Relaxed surfaces of MgN2Sr2 (P21/m)

Miller indices refer to the conventional cell with roughly a = 8.2 Å, b = 3.6 Å, c = 6.2 Å, beta = 98.6°. A slab's termination, or an adsorbate's site, needn't be the most stable one. Unless it was free, the lattice is the bulk crystal's, which may come from another functional.

A (101) slab (6 Mg, 12 N and 12 Sr atoms), relaxed in r2SCAN+rVV10:
30
Lattice="3.7895 0 0 0 11.2718 0 0 0 29.461" pbc="T T F"
Sr 2.842 9.437 7.879
N 2.842 7.128 9.136
N 0.947 9.924 9.329
Sr 0.947 5.004 9.456
Mg 0.947 7.885 9.653
Sr 2.842 9.79 11.138
N 2.842 4.504 11.188
Mg 2.842 6.64 11.213
N 0.947 7.35 11.744
Sr 2.842 2.061 12.016
Sr 0.947 4.81 12.845
N 2.842 10.811 13.418
N 0.947 2.444 13.641
Mg 0.947 0.338 13.915
Sr 0.947 8.529 13.988
Sr 2.842 2.177 15.473
Mg 2.842 10.367 15.546
N 2.842 8.261 15.82
N 0.947 11.166 16.043
Sr 2.842 5.895 16.616
Sr 0.947 8.644 17.445
N 2.842 3.356 17.717
Mg 0.947 4.065 18.248
Sr 0.947 0.915 18.323
N 0.947 6.201 18.273
Mg 2.842 2.82 19.808
Sr 2.842 5.702 20.005
N 2.842 0.782 20.132
N 0.947 3.577 20.325
Sr 0.947 1.268 21.582
